Relaxed structures: Mg2VI6

One point defect at a time was put into Mg2VI6: I-on-Mg antisite; I vacancy; F interstitial. The perfect cell has 27 atoms. Its lattice was held, and the atoms relaxed.

Mg2VI6 (P-31m), spin-polarized, relaxed in r2SCAN+D3(BJ):
{"group": "P-31m", "cell": {"a": 7.141, "c": 6.855}, "sites": [["I", "6k", 0, 0.3273, 0.76], ["Mg", "2c", "1/3", "2/3", 0], ["V", "1a", 0, 0, 0]]}

Mg2VI6 (P-31m), spin-polarized, relaxed in rVV10:
{"group": "P-31m", "cell": {"a": 7.211, "c": 6.757}, "sites": [["I", "6k", 0, 0.3259, 0.2457], ["Mg", "2c", "1/3", "2/3", 0], ["V", "1a", 0, 0, 0]]}

A neutral I-on-Mg antisite in Mg2VI6 (P-31m), 27-atom cell, spin-polarized, relaxed in r2SCAN+D3(BJ):
{"group": "R32", "cell": {"a": 12.369, "c": 20.564}, "sites": [["I", "3a", 0, 0, 0], ["I", "18f", 0.0877, 0.5502, 0.5751], ["I", "18f", 0.1076, 0.5568, 0.2535], ["I", "18f", 0.1084, 0.555, 0.9211], ["Mg", "6c", 0, 0, 0.3335], ["Mg", "9d", 0, 0.3288, 0], ["V", "9d", 0, 0.6646, 0]]}

A neutral I-on-Mg antisite in Mg2VI6 (P-31m), 27-atom cell, spin-polarized, relaxed in rVV10:
{"group": "R32", "cell": {"a": 12.49, "c": 20.27}, "sites": [["I", "3b", 0, 0, 0.5], ["I", "18f", 0.0861, 0.5522, 0.0745], ["I", "18f", 0.1074, 0.5578, 0.7514], ["I", "18f", 0.108, 0.5539, 0.4193], ["Mg", "6c", 0, 0, 0.1663], ["Mg", "9e", 0, 0.327, 0.5], ["V", "9e", 0, 0.6627, 0.5]]}

A neutral I vacancy in Mg2VI6 (P-31m), 27-atom cell, spin-polarized, relaxed in r2SCAN+D3(BJ):
26
Lattice="-3.5705 6.1844 6.8547 -3.5705 -6.1844 6.8547 7.1411 0 6.8547" pbc="T T T"
I -2.387 -4.137 5.18
I 1.19 -1.991 5.198
I -2.34 0 5.237
I 4.776 0 5.205
I 1.19 1.991 5.198
I -2.387 4.137 5.18
Mg -0.029 -4.062 6.768
Mg -0.029 4.062 6.768
Mg 3.607 -2.034 6.876
V 0.007 0 6.872
Mg 3.607 2.034 6.876
I -1.169 -2.056 8.508
I 2.34 0 8.529
I -1.169 2.056 8.508
I 1.15 -2.022 12.087
I -2.382 0 12.091
I 1.15 2.022 12.087
Mg 3.556 -2.068 13.721
V -7.016 0 13.687
V -0.027 0 13.726
Mg 3.556 2.068 13.721
I -1.247 -2.011 15.344
I -1.247 2.011 15.344
I 2.468 -4.179 15.357
I 2.315 0 15.365
I 2.468 4.179 15.357

A neutral I vacancy in Mg2VI6 (P-31m), 27-atom cell, spin-polarized, relaxed in rVV10:
26
Lattice="-3.6055 6.2449 6.7565 -3.6055 -6.2449 6.7565 7.211 0 6.7565" pbc="T T T"
I -2.413 -4.194 5.087
I 1.196 -1.998 5.077
I -2.355 0 5.127
I 4.803 0 5.068
I 1.196 1.998 5.077
I -2.413 4.194 5.087
Mg -0.014 -4.086 6.672
Mg -0.014 4.086 6.672
Mg 3.642 -2.05 6.772
V 0.006 0 6.774
Mg 3.642 2.05 6.772
I -1.173 -2.062 8.43
I 2.352 0 8.443
I -1.173 2.062 8.43
I 1.159 -2.032 11.878
I -2.393 0 11.89
I 1.159 2.032 11.878
Mg 3.591 -2.087 13.531
V -7.121 0 13.489
V -0.024 0 13.534
Mg 3.591 2.087 13.531
I 2.492 -4.231 15.176
I -1.244 -2.027 15.166
I 2.329 0 15.189
I -1.244 2.027 15.166
I 2.492 4.231 15.176

A neutral F interstitial in Mg2VI6 (P-31m), 27-atom cell, spin-polarized, relaxed in r2SCAN+D3(BJ):
{"group": "R32", "cell": {"a": 12.369, "c": 20.564}, "sites": [["F", "3a", 0, 0, 0], ["I", "18f", 0.0793, 0.5443, 0.7473], ["I", "18f", 0.1022, 0.8842, 0.7604], ["I", "18f", 0.1081, 0.5555, 0.0871], ["Mg", "3b", 0, 0, 0.5], ["Mg", "6c", 0, 0, 0.0912], ["Mg", "9e", 0, 0.3402, 0.5], ["V", "9e", 0, 0.6684, 0.5]]}

A neutral F interstitial in Mg2VI6 (P-31m), 27-atom cell, spin-polarized, relaxed in rVV10:
{"group": "R32", "cell": {"a": 12.49, "c": 20.27}, "sites": [["F", "3a", 0, 0, 0], ["I", "18f", 0.0785, 0.5443, 0.7455], ["I", "18f", 0.1001, 0.8843, 0.7597], ["I", "18f", 0.1081, 0.5557, 0.0848], ["Mg", "3b", 0, 0, 0.5], ["Mg", "6c", 0, 0, 0.0939], ["Mg", "9e", 0, 0.3406, 0.5], ["V", "9e", 0, 0.6693, 0.5]]}
